Relaxed structures: Fm-3m Al(111) on Pm-3m Cu3Au(111)

13 cells of Al(111) on 4 of Cu3Au(111), with [13-4] along [10-1]; the film is strained by +3.9% and +3.9% in the plane and −2.9% along its normal. The learned potential PET-MAD placed the film on the substrate, for up to three pairs of terminations. DFT then relaxed up to 6 Å on each side of the interface, with the rest of the substrate held and the rest of the film rigid, and the same atoms of each slab alone.

The interface (Al78Au24Cu72), relaxed in r2SCAN+rVV10:
174
Lattice="10.5386 0 0 -5.2693 9.1267 0 0 0 38.4" pbc="T T F"
Au 2.637 1.525 7.172
Au 7.906 1.525 7.172
Au 0.002 6.088 7.172
Au 5.271 6.088 7.172
Cu 0.002 1.471 7.287
Cu 5.271 1.471 7.287
Cu -1.36 3.833 7.287
Cu 1.362 3.831 7.288
Cu 3.909 3.833 7.287
Cu 6.631 3.831 7.288
Cu -2.633 6.034 7.287
Cu 2.636 6.034 7.287
Cu -3.995 8.397 7.287
Cu -1.273 8.395 7.288
Cu 1.275 8.397 7.287
Cu 3.997 8.395 7.288
Cu 1.331 0.769 9.371
Cu 3.94 0.771 9.373
Cu 6.6 0.769 9.371
Cu 9.209 0.771 9.373
Au 0.002 3.044 9.388
Cu 2.636 3.032 9.37
Au 5.271 3.044 9.388
Cu 7.905 3.032 9.37
Cu -1.304 5.333 9.371
Cu 1.305 5.335 9.373
Cu 3.965 5.333 9.371
Cu 6.575 5.335 9.373
Au -2.633 7.608 9.388
Cu 0.001 7.595 9.37
Au 2.637 7.608 9.388
Cu 5.27 7.595 9.37
Au 0.001 0.002 11.506
Cu 2.635 0.004 11.509
Au 5.27 0.002 11.506
Cu 7.904 0.004 11.509
Cu 1.32 2.282 11.51
Cu 3.948 2.281 11.508
Cu 6.589 2.282 11.51
Cu 9.218 2.281 11.508
Au -2.634 4.565 11.506
Cu 0 4.567 11.509
Au 2.635 4.565 11.506
Cu 5.269 4.567 11.509
Cu -1.315 6.845 11.51
Cu 1.314 6.845 11.508
Cu 3.954 6.845 11.51
Cu 6.583 6.845 11.508
Cu -0.005 1.539 13.627
Au 2.64 1.53 13.642
Au 7.885 1.536 13.642
Cu 1.325 3.82 13.642
Cu -2.639 6.073 13.643
Au 5.259 6.074 13.642
Cu -3.951 8.359 13.625
Cu 1.293 8.38 13.644
Cu 3.93 8.37 13.628
Cu 5.254 1.539 13.667
Cu -1.319 3.808 13.656
Cu 3.959 3.804 13.664
Cu 6.572 3.798 13.666
Au -0.005 6.091 13.665
Cu 2.627 6.094 13.658
Cu -1.326 8.371 13.657
Cu 1.323 0.744 15.722
Cu 9.212 0.807 15.727
Cu 5.222 7.602 15.722
Cu 3.924 0.756 15.83
Cu 6.55 0.798 15.79
Au 0.04 3.065 15.785
Cu 2.653 3.054 15.785
Cu 7.909 3.054 15.821
Cu -1.316 5.316 15.822
Cu 3.926 5.347 15.821
Cu 6.561 5.304 15.791
Cu 1.314 5.359 15.825
Au -2.666 7.567 15.788
Cu -0.04 7.614 15.825
Au 2.585 7.658 15.79
Au 5.256 3.053 15.871
Au 5.251 9.124 17.801
Cu 7.945 0.209 17.9
Cu 1.46 2.125 17.89
Cu -1.193 2.369 17.934
Cu 6.38 6.8 17.902
Cu 3.811 6.907 17.934
Cu -2.641 8.98 17.945
Au 5.317 0.007 17.983
Au 2.596 4.509 17.976
Au -2.668 4.619 17.977
Cu 0.021 4.586 18.015
Cu -1.328 6.821 18.022
Cu 1.288 6.872 18.024
Cu 3.961 2.204 18.059
Cu 6.649 2.345 18.055
Cu 5.184 4.604 18.057
Al 2.719 1.036 20.049
Al 8.309 1.843 20.045
Al 0.473 2.85 20.028
Al 4.815 6.289 20.044
Al -3.033 7.313 20.042
Al 2.606 8.118 20.041
Al 5.556 1.439 20.125
Al 3.746 3.623 20.124
Al 6.533 4.092 20.123
Al -1.278 5.03 20.11
Al 1.564 5.512 20.111
Al -0.268 7.722 20.114
Al 0.031 0.022 20.252
Al 4.456 0.254 22.32
Al 7.279 0.868 22.332
Al 2.382 2.416 22.334
Al 8.117 3.725 22.317
Al 0.369 4.444 22.345
Al 3.27 5.168 22.317
Al 6.174 5.873 22.337
Al -1.596 6.6 22.343
Al 1.257 7.236 22.344
Al -0.46 1.656 22.359
Al 5.28 3.048 22.386
Al 4.103 7.907 22.354
Al -3.591 8.724 22.363
Al 8.913 0.485 24.573
Al 1.211 1.187 24.573
Al 4.049 1.889 24.573
Al 6.886 2.591 24.573
Al -0.815 3.293 24.573
Al 2.022 3.995 24.573
Al 4.859 4.697 24.573
Al -2.842 5.399 24.573
Al -0.005 6.101 24.573
Al 2.833 6.803 24.573
Al 5.67 7.505 24.573
Al -2.031 8.207 24.573
Al 0.806 8.909 24.573
Al -0.005 0.017 26.803
Al 2.833 0.719 26.803
Al 5.67 1.421 26.803
Al 8.507 2.123 26.803
Al 0.806 2.825 26.803
Al 3.643 3.527 26.803
Al 6.481 4.229 26.803
Al -1.221 4.931 26.803
Al 1.617 5.633 26.803
Al 4.454 6.335 26.803
Al -3.247 7.037 26.803
Al -0.41 7.739 26.803
Al 2.427 8.441 26.803
Al 4.457 0.248 29.027
Al 7.294 0.95 29.027
Al -0.407 1.652 29.027
Al 2.43 2.354 29.027
Al 5.267 3.056 29.027
Al 8.105 3.758 29.027
Al 0.403 4.46 29.027
Al 3.241 5.162 29.027
Al 6.078 5.864 29.027
Al -1.623 6.566 29.027
Al 1.214 7.268 29.027
Al 4.051 7.97 29.027
Al -3.65 8.672 29.027
Al 8.913 0.476 31.29
Al 1.212 1.178 31.29
Al 4.049 1.88 31.29
Al 6.886 2.582 31.29
Al -0.815 3.284 31.29
Al 2.022 3.986 31.29
Al 4.859 4.689 31.29
Al -2.842 5.391 31.29
Al -0.004 6.093 31.29
Al 2.833 6.795 31.29
Al 5.67 7.497 31.29
Al -2.031 8.199 31.29
Al 0.806 8.901 31.29

The strained slab of Fm-3m Al(111) alone (Al78), relaxed in r2SCAN+rVV10:
78
Lattice="10.5386 0 0 -5.2693 9.1267 0 0 0 25.6" pbc="T T F"
Al 0.03 0.002 7.158
Al 2.867 0.704 7.158
Al 5.705 1.406 7.158
Al 8.542 2.108 7.158
Al 0.841 2.81 7.158
Al 3.678 3.512 7.158
Al 6.515 4.214 7.158
Al -1.186 4.916 7.158
Al 1.651 5.618 7.158
Al 4.489 6.32 7.158
Al -3.213 7.022 7.158
Al -0.375 7.724 7.158
Al 2.462 8.426 7.158
Al 4.492 0.235 9.457
Al 7.33 0.937 9.457
Al -0.372 1.639 9.457
Al 2.466 2.341 9.457
Al 5.303 3.043 9.457
Al 8.14 3.745 9.457
Al 0.439 4.447 9.457
Al 3.276 5.149 9.457
Al 6.114 5.851 9.457
Al -1.588 6.553 9.457
Al 1.25 7.255 9.457
Al 4.087 7.957 9.457
Al -3.614 8.659 9.457
Al 8.941 0.479 11.685
Al 1.239 1.182 11.685
Al 4.077 1.884 11.685
Al 6.914 2.586 11.685
Al -0.787 3.288 11.685
Al 2.05 3.99 11.685
Al 4.887 4.692 11.685
Al -2.814 5.394 11.685
Al 0.023 6.096 11.685
Al 2.861 6.798 11.685
Al 5.698 7.5 11.685
Al -2.003 8.202 11.685
Al 0.834 8.904 11.685
Al 0.023 0.011 13.916
Al 2.861 0.714 13.916
Al 5.698 1.416 13.916
Al 8.535 2.118 13.916
Al 0.834 2.82 13.916
Al 3.671 3.522 13.916
Al 6.509 4.224 13.916
Al -1.193 4.926 13.916
Al 1.645 5.628 13.916
Al 4.482 6.33 13.916
Al -3.219 7.032 13.916
Al -0.382 7.734 13.916
Al 2.455 8.436 13.916
Al 4.484 0.242 16.139
Al 7.322 0.945 16.139
Al -0.379 1.647 16.139
Al 2.458 2.349 16.139
Al 5.295 3.051 16.139
Al 8.132 3.753 16.139
Al 0.431 4.455 16.139
Al 3.268 5.157 16.139
Al 6.106 5.859 16.139
Al -1.595 6.561 16.139
Al 1.242 7.263 16.139
Al 4.079 7.965 16.139
Al -3.622 8.667 16.139
Al 8.941 0.471 18.402
Al 1.239 1.173 18.402
Al 4.077 1.875 18.402
Al 6.914 2.577 18.402
Al -0.787 3.279 18.402
Al 2.05 3.981 18.402
Al 4.887 4.683 18.402
Al -2.814 5.385 18.402
Al 0.023 6.088 18.402
Al 2.861 6.79 18.402
Al 5.698 7.492 18.402
Al -2.003 8.194 18.402
Al 0.834 8.896 18.402
